Relaxed structures from a DFT study of these cases:
- a 2-atom Ta cluster on bare MgO(100)
- a single Ta adatom on bare MgO(100)
- a 3-atom Ta cluster on bare MgO(100)
- a 4-atom Ta cluster on bare MgO(100)
- a 5-atom Ta cluster on bare MgO(100)
- a 6-atom Ta cluster on bare MgO(100)

They can include metastable forms and reference structures, such as a clean host or a free molecule. Learned potentials proposed many of the starting structures, and made any amorphous part.

A slab (Mg48O48Ta, net moment 3 μB), relaxed in r2SCAN+rVV10 with the first 32 atoms held:
97
Lattice="11.8655 0 0 0 11.8655 0 0 0 22.7" pbc="T T F"
O 1.465 1.476 2
O 4.431 1.476 2
O 7.398 1.476 2
O 10.364 1.476 2
Mg 2.948 2.96 2.04
Mg 5.915 2.96 2.04
Mg 8.881 2.96 2.04
Mg 11.847 2.96 2.04
O 1.465 4.443 2
O 4.431 4.443 2
O 7.398 4.443 2
O 10.364 4.443 2
Mg 2.948 5.926 2.04
Mg 5.915 5.926 2.04
Mg 8.881 5.926 2.04
Mg 11.847 5.926 2.04
O 1.465 7.409 2
O 4.431 7.409 2
O 7.398 7.409 2
O 10.364 7.409 2
Mg 2.948 8.892 2.04
Mg 5.915 8.892 2.04
Mg 8.881 8.892 2.04
Mg 11.847 8.892 2.04
O 1.465 10.376 2
O 4.431 10.376 2
O 7.398 10.376 2
O 10.364 10.376 2
Mg 2.948 11.859 2.04
Mg 5.915 11.859 2.04
Mg 8.881 11.859 2.04
Mg 11.847 11.859 2.04
Mg 1.471 1.482 4.117
Mg 4.431 1.479 4.119
Mg 7.391 1.483 4.118
Mg 10.363 1.477 4.131
O 2.95 2.961 4.116
O 5.912 2.963 4.115
O 8.878 2.96 4.116
O 11.85 2.959 4.115
Mg 1.467 4.442 4.119
Mg 4.431 4.443 4.116
Mg 7.396 4.444 4.119
Mg 10.364 4.443 4.116
O 2.951 5.923 4.116
O 5.913 5.924 4.116
O 8.878 5.927 4.115
O 11.851 5.926 4.116
Mg 1.472 7.402 4.118
Mg 4.432 7.407 4.119
Mg 7.392 7.404 4.118
Mg 10.365 7.408 4.131
O 2.948 8.889 4.116
O 5.915 8.89 4.115
O 8.895 8.906 4.146
Mg 1.466 10.375 4.131
Mg 4.431 10.376 4.116
Mg 7.397 10.377 4.131
Mg 10.364 10.376 4.091
O 11.834 11.845 4.146
O 2.947 11.861 4.116
O 5.915 11.862 4.116
O 11.834 8.906 4.15
O 8.894 11.845 4.151
Mg 0.051 0.062 6.243
O 1.482 1.494 6.229
O 4.429 1.477 6.234
O 7.374 1.5 6.229
O 10.364 1.488 6.214
Mg 2.951 2.963 6.202
Mg 5.909 2.965 6.202
Mg 8.881 2.975 6.203
Mg 11.846 2.971 6.203
O 1.465 4.441 6.235
O 4.431 4.443 6.236
O 7.397 4.445 6.235
O 10.364 4.443 6.232
Mg 2.954 5.92 6.202
Mg 5.911 5.923 6.202
Mg 8.882 5.915 6.203
Mg 11.847 5.91 6.203
O 1.489 7.385 6.229
O 4.433 7.409 6.235
O 7.381 7.392 6.229
O 10.364 7.398 6.214
Mg 8.812 8.823 6.243
Mg 2.964 8.892 6.203
Mg 5.903 8.893 6.203
O 1.476 10.375 6.214
O 4.431 10.376 6.232
O 7.387 10.376 6.214
Mg 2.96 11.858 6.203
Mg 5.899 11.859 6.203
Mg 8.798 0.076 6.257
Mg 0.064 8.81 6.257
O 10.364 10.376 6.45
Ta 10.363 10.376 8.42

A slab (Mg48O48Ta, net moment 3 μB), relaxed in PBEsol with the first 32 atoms held:
97
Lattice="11.8655 0 0 0 11.8655 0 0 0 22.7" pbc="T T F"
O 1.465 1.476 2
O 4.431 1.476 2
O 7.398 1.476 2
O 10.364 1.476 2
Mg 2.948 2.96 2.04
Mg 5.915 2.96 2.04
Mg 8.881 2.96 2.04
Mg 11.847 2.96 2.04
O 1.465 4.443 2
O 4.431 4.443 2
O 7.398 4.443 2
O 10.364 4.443 2
Mg 2.948 5.926 2.04
Mg 5.915 5.926 2.04
Mg 8.881 5.926 2.04
Mg 11.847 5.926 2.04
O 1.465 7.409 2
O 4.431 7.409 2
O 7.398 7.409 2
O 10.364 7.409 2
Mg 2.948 8.892 2.04
Mg 5.915 8.892 2.04
Mg 8.881 8.892 2.04
Mg 11.847 8.892 2.04
O 1.465 10.376 2
O 4.431 10.376 2
O 7.398 10.376 2
O 10.364 10.376 2
Mg 2.948 11.859 2.04
Mg 5.915 11.859 2.04
Mg 8.881 11.859 2.04
Mg 11.847 11.859 2.04
Mg 1.47 1.481 4.132
Mg 4.431 1.479 4.132
Mg 7.391 1.483 4.132
Mg 10.363 1.476 4.147
O 2.95 2.962 4.128
O 5.912 2.963 4.128
O 8.877 2.96 4.128
O 11.85 2.959 4.128
Mg 1.467 4.442 4.132
Mg 4.431 4.443 4.129
Mg 7.395 4.444 4.132
Mg 10.364 4.443 4.13
O 2.951 5.923 4.128
O 5.913 5.924 4.128
O 8.878 5.927 4.128
O 11.851 5.926 4.128
Mg 1.472 7.402 4.132
Mg 4.432 7.407 4.132
Mg 7.393 7.404 4.132
Mg 10.365 7.409 4.148
O 2.948 8.889 4.128
O 5.915 8.89 4.128
Mg 1.465 10.375 4.147
Mg 4.431 10.376 4.129
Mg 7.398 10.376 4.148
Mg 10.364 10.376 4.099
O 2.947 11.861 4.128
O 5.915 11.862 4.128
O 8.895 8.906 4.162
O 11.834 8.906 4.167
O 8.894 11.845 4.167
O 11.834 11.845 4.162
O 10.363 1.491 6.243
Mg 2.952 2.963 6.226
Mg 5.908 2.966 6.226
Mg 8.88 2.977 6.227
Mg 11.847 2.972 6.227
Mg 2.955 5.919 6.226
Mg 5.911 5.922 6.226
Mg 8.882 5.913 6.227
Mg 11.848 5.909 6.227
O 10.365 7.395 6.243
Mg 2.966 8.892 6.227
Mg 5.902 8.893 6.227
O 1.479 10.374 6.243
O 7.383 10.377 6.243
Mg 2.961 11.858 6.227
Mg 5.897 11.859 6.227
Mg 0.055 0.067 6.28
Mg 8.793 0.082 6.291
O 1.485 1.497 6.259
O 4.429 1.477 6.264
O 7.37 1.504 6.259
O 1.466 4.441 6.264
O 4.431 4.443 6.266
O 7.397 4.445 6.264
O 10.364 4.443 6.261
O 1.493 7.381 6.259
O 4.433 7.408 6.264
O 7.377 7.389 6.259
Mg 0.07 8.804 6.291
Mg 8.807 8.819 6.281
O 4.431 10.376 6.261
O 10.364 10.376 6.473
Ta 10.364 10.375 8.409

A slab (Mg48O48Ta, net moment 3 μB), relaxed in rev-vdW-DF2 with the first 32 atoms held:
97
Lattice="11.8655 0 0 0 11.8655 0 0 0 22.7" pbc="T T F"
O 1.465 1.476 2
O 4.431 1.476 2
O 7.398 1.476 2
O 10.364 1.476 2
Mg 2.948 2.96 2.04
Mg 5.915 2.96 2.04
Mg 8.881 2.96 2.04
Mg 11.847 2.96 2.04
O 1.465 4.443 2
O 4.431 4.443 2
O 7.398 4.443 2
O 10.364 4.443 2
Mg 2.948 5.926 2.04
Mg 5.915 5.926 2.04
Mg 8.881 5.926 2.04
Mg 11.847 5.926 2.04
O 1.465 7.409 2
O 4.431 7.409 2
O 7.398 7.409 2
O 10.364 7.409 2
Mg 2.948 8.892 2.04
Mg 5.915 8.892 2.04
Mg 8.881 8.892 2.04
Mg 11.847 8.892 2.04
O 1.465 10.376 2
O 4.431 10.376 2
O 7.398 10.376 2
O 10.364 10.376 2
Mg 2.948 11.859 2.04
Mg 5.915 11.859 2.04
Mg 8.881 11.859 2.04
Mg 11.847 11.859 2.04
Mg 1.469 1.48 4.149
Mg 4.43 1.479 4.148
Mg 7.392 1.482 4.148
O 2.95 2.961 4.146
O 5.912 2.962 4.145
O 8.878 2.959 4.146
O 11.85 2.959 4.145
Mg 1.467 4.442 4.149
Mg 4.431 4.443 4.146
Mg 7.396 4.444 4.149
Mg 10.364 4.443 4.146
O 2.951 5.923 4.145
O 5.913 5.925 4.146
O 8.879 5.927 4.146
O 11.851 5.926 4.146
Mg 1.471 7.403 4.149
Mg 4.432 7.407 4.148
Mg 7.394 7.406 4.15
O 2.948 8.889 4.146
O 5.915 8.89 4.145
Mg 4.431 10.376 4.145
Mg 10.364 10.376 4.105
O 2.947 11.861 4.146
O 5.915 11.862 4.146
Mg 10.364 1.476 4.165
Mg 10.365 7.409 4.165
O 8.896 8.907 4.178
O 11.833 8.907 4.183
Mg 1.465 10.375 4.165
Mg 7.398 10.376 4.165
O 8.895 11.844 4.183
O 11.832 11.844 4.178
Mg 0.049 0.06 6.318
Mg 8.8 0.075 6.324
O 1.483 1.494 6.289
O 4.429 1.477 6.293
O 7.373 1.501 6.288
O 10.362 1.486 6.271
Mg 2.951 2.963 6.263
Mg 5.908 2.966 6.263
Mg 8.88 2.975 6.264
Mg 11.846 2.97 6.264
O 1.466 4.441 6.293
O 4.431 4.443 6.296
O 7.397 4.445 6.293
O 10.364 4.443 6.291
Mg 2.954 5.92 6.263
Mg 5.911 5.923 6.263
Mg 8.882 5.915 6.264
Mg 11.848 5.91 6.264
O 1.49 7.384 6.288
O 4.433 7.409 6.293
O 7.38 7.391 6.289
O 10.366 7.399 6.271
Mg 0.063 8.811 6.324
Mg 8.814 8.825 6.318
Mg 2.964 8.892 6.263
Mg 5.904 8.893 6.264
O 1.475 10.374 6.271
O 4.431 10.376 6.291
O 7.388 10.377 6.271
Mg 2.959 11.858 6.264
Mg 5.899 11.859 6.263
O 10.364 10.376 6.542
Ta 10.364 10.376 8.507

A slab (Mg48O48Ta2), relaxed in r2SCAN+rVV10 with the first 32 atoms held:
98
Lattice="11.8655 0 0 0 11.8655 0 0 0 22.7" pbc="T T F"
O 1.465 1.476 2
O 4.431 1.476 2
O 7.398 1.476 2
O 10.364 1.476 2
Mg 2.948 2.96 2.04
Mg 5.915 2.96 2.04
Mg 8.881 2.96 2.04
Mg 11.847 2.96 2.04
O 1.465 4.443 2
O 4.431 4.443 2
O 7.398 4.443 2
O 10.364 4.443 2
Mg 2.948 5.926 2.04
Mg 5.915 5.926 2.04
Mg 8.881 5.926 2.04
Mg 11.847 5.926 2.04
O 1.465 7.409 2
O 4.431 7.409 2
O 7.398 7.409 2
O 10.364 7.409 2
Mg 2.948 8.892 2.04
Mg 5.915 8.892 2.04
Mg 8.881 8.892 2.04
Mg 11.847 8.892 2.04
O 1.465 10.376 2
O 4.431 10.376 2
O 7.398 10.376 2
O 10.364 10.376 2
Mg 2.948 11.859 2.04
Mg 5.915 11.859 2.04
Mg 8.881 11.859 2.04
Mg 11.847 11.859 2.04
Mg 1.474 1.484 4.12
Mg 4.431 1.48 4.111
Mg 7.389 1.484 4.12
Mg 10.364 1.471 4.124
O 8.891 2.948 4.141
O 11.837 2.947 4.141
O 2.951 2.967 4.108
O 5.912 2.967 4.108
Mg 1.472 4.448 4.116
Mg 4.431 4.446 4.113
Mg 7.391 4.448 4.116
Mg 10.364 4.443 4.124
O 2.951 5.926 4.112
O 5.911 5.926 4.112
O 8.876 5.926 4.112
O 11.852 5.926 4.112
Mg 1.472 7.404 4.116
Mg 4.431 7.406 4.113
Mg 7.391 7.404 4.116
Mg 10.364 7.409 4.124
O 2.951 8.885 4.108
O 5.912 8.885 4.108
O 8.892 8.905 4.141
O 11.837 8.905 4.141
Mg 1.474 10.367 4.12
Mg 4.431 10.372 4.111
Mg 7.389 10.368 4.121
Mg 10.364 10.381 4.124
O 2.95 11.859 4.109
O 5.913 11.859 4.109
O 8.897 11.859 4.168
O 11.831 11.859 4.168
O 1.505 1.502 6.195
O 4.431 1.478 6.223
O 7.357 1.503 6.196
Mg 0.04 3.035 6.24
Mg 2.964 2.964 6.199
Mg 5.898 2.964 6.199
Mg 8.822 3.035 6.239
O 4.431 4.444 6.23
O 1.481 4.46 6.225
O 7.382 4.461 6.226
O 10.364 4.454 6.212
Mg 2.955 5.926 6.202
Mg 5.908 5.926 6.202
Mg 8.883 5.926 6.202
Mg 11.845 5.926 6.202
O 1.481 7.391 6.226
O 4.431 7.408 6.23
O 7.382 7.392 6.225
O 10.364 7.398 6.212
Mg 0.041 8.817 6.239
Mg 8.822 8.817 6.241
Mg 2.965 8.887 6.199
Mg 5.899 8.888 6.199
O 1.506 10.349 6.196
O 4.431 10.374 6.223
O 7.358 10.35 6.195
Mg 2.982 11.859 6.198
Mg 5.88 11.859 6.198
Mg 0.164 11.857 6.275
Mg 8.699 11.86 6.275
O 10.362 1.508 6.38
O 10.367 10.344 6.38
Ta 10.372 1.159 8.365
Ta 10.356 10.693 8.365

A slab (Mg48O48Ta2), relaxed in PBEsol with the first 32 atoms held:
98
Lattice="11.8655 0 0 0 11.8655 0 0 0 22.7" pbc="T T F"
O 1.465 1.476 2
O 4.431 1.476 2
O 7.398 1.476 2
O 10.364 1.476 2
Mg 2.948 2.96 2.04
Mg 5.915 2.96 2.04
Mg 8.881 2.96 2.04
Mg 11.847 2.96 2.04
O 1.465 4.443 2
O 4.431 4.443 2
O 7.398 4.443 2
O 10.364 4.443 2
Mg 2.948 5.926 2.04
Mg 5.915 5.926 2.04
Mg 8.881 5.926 2.04
Mg 11.847 5.926 2.04
O 1.465 7.409 2
O 4.431 7.409 2
O 7.398 7.409 2
O 10.364 7.409 2
Mg 2.948 8.892 2.04
Mg 5.915 8.892 2.04
Mg 8.881 8.892 2.04
Mg 11.847 8.892 2.04
O 1.465 10.376 2
O 4.431 10.376 2
O 7.398 10.376 2
O 10.364 10.376 2
Mg 2.948 11.859 2.04
Mg 5.915 11.859 2.04
Mg 8.881 11.859 2.04
Mg 11.847 11.859 2.04
Mg 1.474 1.485 4.136
Mg 4.431 1.481 4.121
Mg 7.389 1.486 4.135
Mg 10.364 1.47 4.132
O 2.951 2.968 4.119
O 5.911 2.968 4.119
Mg 1.47 4.447 4.132
Mg 4.431 4.447 4.124
Mg 7.392 4.448 4.132
Mg 10.364 4.441 4.144
O 2.951 5.926 4.125
O 5.912 5.926 4.124
O 8.876 5.926 4.125
O 11.853 5.926 4.125
Mg 1.471 7.404 4.131
Mg 4.431 7.405 4.125
Mg 7.393 7.405 4.132
Mg 10.364 7.411 4.144
O 2.952 8.883 4.119
O 5.911 8.884 4.119
Mg 1.474 10.366 4.135
Mg 4.431 10.371 4.121
Mg 7.389 10.367 4.136
Mg 10.364 10.382 4.132
O 2.951 11.858 4.118
O 5.912 11.859 4.118
O 8.892 2.945 4.16
O 11.836 2.945 4.161
O 8.892 8.907 4.161
O 11.836 8.907 4.16
O 8.896 11.859 4.186
O 11.832 11.859 4.185
O 1.519 1.504 6.22
O 7.343 1.506 6.22
Mg 2.967 2.966 6.22
Mg 5.895 2.967 6.22
O 10.364 4.455 6.242
Mg 2.957 5.926 6.225
Mg 5.906 5.926 6.225
Mg 8.882 5.926 6.228
Mg 11.846 5.926 6.228
O 10.365 7.397 6.242
Mg 2.968 8.885 6.22
Mg 5.895 8.886 6.22
O 1.52 10.346 6.22
O 7.343 10.348 6.219
Mg 2.989 11.858 6.216
Mg 5.873 11.859 6.216
O 4.431 1.479 6.25
Mg 0.05 3.041 6.292
Mg 8.812 3.042 6.289
O 4.431 4.444 6.259
O 1.486 4.463 6.258
O 7.377 4.464 6.257
O 1.486 7.388 6.257
O 4.432 7.407 6.259
O 7.377 7.389 6.258
Mg 0.051 8.81 6.289
Mg 8.813 8.811 6.292
O 4.431 10.373 6.25
Mg 0.19 11.856 6.313
Mg 8.672 11.861 6.313
O 10.361 1.488 6.416
O 10.367 10.364 6.416
Ta 10.373 1.179 8.352
Ta 10.355 10.673 8.352

A slab (Mg48O48Ta2), relaxed in rev-vdW-DF2 with the first 32 atoms held:
98
Lattice="11.8655 0 0 0 11.8655 0 0 0 22.7" pbc="T T F"
O 1.465 1.476 2
O 4.431 1.476 2
O 7.398 1.476 2
O 10.364 1.476 2
Mg 2.948 2.96 2.04
Mg 5.915 2.96 2.04
Mg 8.881 2.96 2.04
Mg 11.847 2.96 2.04
O 1.465 4.443 2
O 4.431 4.443 2
O 7.398 4.443 2
O 10.364 4.443 2
Mg 2.948 5.926 2.04
Mg 5.915 5.926 2.04
Mg 8.881 5.926 2.04
Mg 11.847 5.926 2.04
O 1.465 7.409 2
O 4.431 7.409 2
O 7.398 7.409 2
O 10.364 7.409 2
Mg 2.948 8.892 2.04
Mg 5.915 8.892 2.04
Mg 8.881 8.892 2.04
Mg 11.847 8.892 2.04
O 1.465 10.376 2
O 4.431 10.376 2
O 7.398 10.376 2
O 10.364 10.376 2
Mg 2.948 11.859 2.04
Mg 5.915 11.859 2.04
Mg 8.881 11.859 2.04
Mg 11.847 11.859 2.04
Mg 4.431 1.481 4.137
Mg 10.364 1.471 4.144
O 2.951 2.967 4.136
O 5.911 2.968 4.136
Mg 1.47 4.447 4.147
Mg 4.431 4.447 4.141
Mg 7.392 4.448 4.147
O 2.951 5.926 4.141
O 5.912 5.926 4.141
O 8.876 5.926 4.142
O 11.852 5.926 4.142
Mg 1.471 7.404 4.147
Mg 4.431 7.405 4.141
Mg 7.393 7.405 4.148
O 2.951 8.884 4.136
O 5.912 8.885 4.136
Mg 4.431 10.371 4.138
Mg 10.364 10.381 4.145
O 2.95 11.858 4.135
O 5.912 11.859 4.135
Mg 1.473 1.484 4.154
Mg 7.389 1.485 4.154
O 8.892 2.945 4.175
O 11.835 2.945 4.176
Mg 10.364 4.441 4.16
Mg 10.364 7.41 4.16
O 8.893 8.907 4.176
O 11.836 8.907 4.175
Mg 1.473 10.367 4.153
Mg 7.39 10.368 4.154
O 8.899 11.859 4.204
O 11.829 11.859 4.204
O 1.512 1.502 6.248
O 7.35 1.504 6.249
O 1.513 10.348 6.249
O 7.351 10.35 6.248
O 4.431 1.478 6.28
Mg 0.047 3.038 6.323
Mg 2.966 2.965 6.258
Mg 5.896 2.966 6.257
Mg 8.814 3.039 6.32
O 4.431 4.444 6.288
O 1.484 4.462 6.286
O 7.378 4.463 6.286
O 10.364 4.453 6.269
Mg 2.956 5.926 6.262
Mg 5.907 5.926 6.262
Mg 8.882 5.926 6.264
Mg 11.846 5.926 6.264
O 1.485 7.389 6.286
O 4.432 7.408 6.288
O 7.378 7.39 6.286
O 10.365 7.399 6.269
Mg 0.048 8.813 6.32
Mg 8.815 8.814 6.323
Mg 2.967 8.886 6.258
Mg 5.897 8.887 6.258
O 4.431 10.374 6.28
Mg 0.176 11.856 6.349
Mg 2.985 11.859 6.253
Mg 5.877 11.859 6.253
Mg 8.687 11.861 6.349
O 10.361 1.491 6.469
O 10.367 10.361 6.469
Ta 10.373 1.184 8.429
Ta 10.355 10.668 8.429

A slab (Mg48O48Ta3, net moment 1 μB), relaxed in r2SCAN+rVV10 with the first 32 atoms held:
99
Lattice="11.8655 0 0 0 11.8655 0 0 0 22.7" pbc="T T F"
O 1.465 1.476 2
O 4.431 1.476 2
O 7.398 1.476 2
O 10.364 1.476 2
Mg 2.948 2.96 2.04
Mg 5.915 2.96 2.04
Mg 8.881 2.96 2.04
Mg 11.847 2.96 2.04
O 1.465 4.443 2
O 4.431 4.443 2
O 7.398 4.443 2
O 10.364 4.443 2
Mg 2.948 5.926 2.04
Mg 5.915 5.926 2.04
Mg 8.881 5.926 2.04
Mg 11.847 5.926 2.04
O 1.465 7.409 2
O 4.431 7.409 2
O 7.398 7.409 2
O 10.364 7.409 2
Mg 2.948 8.892 2.04
Mg 5.915 8.892 2.04
Mg 8.881 8.892 2.04
Mg 11.847 8.892 2.04
O 1.465 10.376 2
O 4.431 10.376 2
O 7.398 10.376 2
O 10.364 10.376 2
Mg 2.948 11.859 2.04
Mg 5.915 11.859 2.04
Mg 8.881 11.859 2.04
Mg 11.847 11.859 2.04
O 2.943 -0.001 4.14
O 5.901 0.005 4.125
Mg 1.442 1.496 4.145
Mg 4.434 1.488 4.089
Mg 7.398 1.476 4.127
Mg 10.358 1.477 4.126
O 5.895 2.94 4.146
O 8.867 2.966 4.109
O 11.839 2.969 4.113
Mg 1.464 4.449 4.127
Mg 4.425 4.438 4.137
Mg 7.396 4.444 4.121
Mg 10.353 4.453 4.112
O 2.95 5.93 4.114
O 5.918 5.917 4.113
O 8.878 5.928 4.113
O 11.842 5.94 4.111
Mg 1.465 7.41 4.129
Mg 4.441 7.395 4.114
Mg 7.405 7.402 4.115
Mg 10.363 7.411 4.121
O 0.002 8.912 4.146
O 2.936 8.907 4.128
O 5.929 8.878 4.098
O 8.89 8.888 4.112
Mg 4.458 10.35 4.103
Mg 1.452 10.375 4.089
Mg 7.413 10.366 4.112
Mg 10.37 10.382 4.136
O 8.877 11.857 4.112
O 2.957 2.936 4.161
O 0.004 11.849 4.158
O 4.485 10.327 6.14
Mg 3.014 11.8 6.126
O 7.384 1.471 6.23
O 10.311 1.505 6.197
O 1.387 1.551 6.236
Mg 8.867 2.963 6.204
Mg 11.778 3.028 6.198
O 4.441 4.447 6.218
O 7.399 4.445 6.236
O 1.438 4.495 6.201
O 10.342 4.465 6.221
Mg 2.945 5.934 6.21
Mg 5.918 5.922 6.207
Mg 8.877 5.929 6.205
Mg 11.843 5.94 6.204
O 1.47 7.424 6.233
O 4.449 7.387 6.222
O 7.404 7.403 6.228
O 10.361 7.407 6.236
Mg 3.019 8.831 6.225
Mg 5.939 8.869 6.194
Mg 8.885 8.889 6.207
Mg 11.814 8.86 6.248
O 7.422 10.357 6.218
O 10.358 10.362 6.213
Mg 5.984 11.788 6.217
Mg 8.874 11.862 6.212
Mg 5.946 2.99 6.25
Mg 11.729 0.027 6.369
Mg 2.913 3.07 6.36
O 4.473 1.4 6.479
O 1.546 10.342 6.484
Ta 1.497 1.402 8.412
Ta 3.903 1.039 8.496
Ta 1.871 10.938 8.495

A slab (Mg48O48Ta3, net moment 5 μB), relaxed in r2SCAN+rVV10 with the first 32 atoms held:
99
Lattice="11.8655 0 0 0 11.8655 0 0 0 22.7" pbc="T T F"
O 1.465 1.476 2
O 4.431 1.476 2
O 7.398 1.476 2
O 10.364 1.476 2
Mg 2.948 2.96 2.04
Mg 5.915 2.96 2.04
Mg 8.881 2.96 2.04
Mg 11.847 2.96 2.04
O 1.465 4.443 2
O 4.431 4.443 2
O 7.398 4.443 2
O 10.364 4.443 2
Mg 2.948 5.926 2.04
Mg 5.915 5.926 2.04
Mg 8.881 5.926 2.04
Mg 11.847 5.926 2.04
O 1.465 7.409 2
O 4.431 7.409 2
O 7.398 7.409 2
O 10.364 7.409 2
Mg 2.948 8.892 2.04
Mg 5.915 8.892 2.04
Mg 8.881 8.892 2.04
Mg 11.847 8.892 2.04
O 1.465 10.376 2
O 4.431 10.376 2
O 7.398 10.376 2
O 10.364 10.376 2
Mg 2.948 11.859 2.04
Mg 5.915 11.859 2.04
Mg 8.881 11.859 2.04
Mg 11.847 11.859 2.04
Mg 1.463 1.475 4.134
Mg 4.419 1.486 4.115
Mg 7.364 1.51 4.093
Mg 10.371 1.484 4.099
O 8.892 2.949 4.125
O 11.828 2.939 4.144
O 2.937 2.964 4.111
O 5.895 2.979 4.093
Mg 1.465 4.439 4.121
Mg 4.425 4.449 4.112
Mg 10.36 4.439 4.128
Mg 7.389 4.455 4.116
O 2.951 5.923 4.112
O 5.91 5.937 4.111
O 8.878 5.925 4.112
O 11.853 5.912 4.109
Mg 1.481 7.393 4.107
Mg 4.435 7.409 4.121
Mg 7.399 7.411 4.134
Mg 10.366 7.397 4.126
O 2.962 8.886 4.109
O 5.935 8.911 4.144
O 11.857 8.882 4.112
Mg 1.477 10.374 4.126
Mg 4.435 10.379 4.128
Mg 7.391 10.369 4.099
Mg 10.388 10.352 4.139
O 5.926 11.848 4.125
O 8.894 11.845 4.138
O 2.949 11.862 4.113
O 8.876 8.918 4.17
O 11.822 11.864 4.17
Mg 8.786 0.088 6.107
O 7.338 1.536 6.107
Mg 5.853 0.069 6.248
O 1.469 1.492 6.22
O 4.403 1.497 6.216
Mg 0.001 2.99 6.247
Mg 2.944 2.966 6.206
Mg 5.89 2.984 6.197
Mg 8.805 3.021 6.248
O 1.465 4.442 6.235
O 10.359 4.428 6.228
O 4.423 4.451 6.225
O 7.377 4.471 6.216
Mg 2.953 5.921 6.204
Mg 5.908 5.93 6.206
Mg 8.883 5.911 6.211
Mg 11.85 5.905 6.204
O 1.494 7.38 6.214
O 4.432 7.409 6.235
O 7.382 7.404 6.219
O 10.388 7.355 6.197
Mg 0.075 8.799 6.185
Mg 2.97 8.889 6.204
Mg 5.884 8.873 6.247
O 1.519 10.351 6.197
O 4.446 10.381 6.228
Mg 2.963 11.856 6.211
Mg 8.887 8.767 6.336
O 10.482 10.258 6.286
Mg 0.108 11.852 6.336
O 10.29 1.497 6.458
O 7.377 10.45 6.458
Ta 10.354 10.386 8.36
Ta 9.82 0.906 8.519
Ta 7.968 10.919 8.519

A slab (Mg48O48Ta3, net moment 3 μB), relaxed in r2SCAN+rVV10 with the first 32 atoms held:
99
Lattice="11.8655 0 0 0 11.8655 0 0 0 22.7" pbc="T T F"
O 1.465 1.476 2
O 4.431 1.476 2
O 7.398 1.476 2
O 10.364 1.476 2
Mg 2.948 2.96 2.04
Mg 5.915 2.96 2.04
Mg 8.881 2.96 2.04
Mg 11.847 2.96 2.04
O 1.465 4.443 2
O 4.431 4.443 2
O 7.398 4.443 2
O 10.364 4.443 2
Mg 2.948 5.926 2.04
Mg 5.915 5.926 2.04
Mg 8.881 5.926 2.04
Mg 11.847 5.926 2.04
O 1.465 7.409 2
O 4.431 7.409 2
O 7.398 7.409 2
O 10.364 7.409 2
Mg 2.948 8.892 2.04
Mg 5.915 8.892 2.04
Mg 8.881 8.892 2.04
Mg 11.847 8.892 2.04
O 1.465 10.376 2
O 4.431 10.376 2
O 7.398 10.376 2
O 10.364 10.376 2
Mg 2.948 11.859 2.04
Mg 5.915 11.859 2.04
Mg 8.881 11.859 2.04
Mg 11.847 11.859 2.04
Mg 1.491 1.503 4.101
Mg 4.444 1.485 4.114
Mg 7.402 1.472 4.136
Mg 10.353 1.48 4.096
O 8.899 2.942 4.143
O 11.836 2.948 4.126
O 2.963 2.974 4.099
O 5.923 2.963 4.113
Mg 4.437 4.449 4.115
Mg 7.397 4.441 4.121
Mg 10.365 4.442 4.128
Mg 1.474 4.456 4.114
O 2.952 5.935 4.113
O 5.912 5.923 4.113
O 8.876 5.913 4.111
O 11.85 5.923 4.114
Mg 1.46 7.413 4.136
Mg 4.429 7.408 4.121
Mg 7.386 7.398 4.11
Mg 10.364 7.402 4.127
O 2.93 8.911 4.143
O 5.902 8.887 4.111
O 8.872 8.883 4.112
Mg 1.469 10.364 4.095
Mg 4.431 10.377 4.127
Mg 7.391 10.376 4.127
Mg 10.342 10.354 4.138
O 2.936 11.847 4.127
O 5.912 11.861 4.114
O 11.84 11.851 4.134
O 8.903 0.002 4.159
O 11.856 8.914 4.158
Mg 0.039 0.051 6.114
O 1.512 1.524 6.136
Mg 3.009 0.06 6.225
O 4.454 1.494 6.22
O 7.395 1.489 6.222
Mg 0.049 3.02 6.225
Mg 2.97 2.981 6.197
Mg 5.918 2.964 6.206
Mg 8.855 2.989 6.241
O 4.438 4.449 6.228
O 7.397 4.444 6.236
O 10.369 4.43 6.232
O 1.482 4.466 6.22
Mg 2.952 5.929 6.207
Mg 5.911 5.923 6.205
Mg 8.878 5.912 6.204
Mg 11.845 5.92 6.212
O 1.477 7.407 6.222
O 4.432 7.408 6.236
O 7.375 7.386 6.219
O 10.341 7.362 6.202
Mg 8.81 8.821 6.192
Mg 2.978 8.867 6.241
Mg 5.9 8.889 6.204
O 10.283 10.294 6.239
O 4.418 10.38 6.232
O 7.35 10.352 6.202
Mg 5.908 11.856 6.211
Mg 11.825 8.793 6.346
Mg 8.782 11.837 6.346
O 10.428 1.507 6.455
O 1.495 10.44 6.457
Ta 10.408 10.42 8.399
Ta 10.86 0.919 8.513
Ta 0.908 10.871 8.512
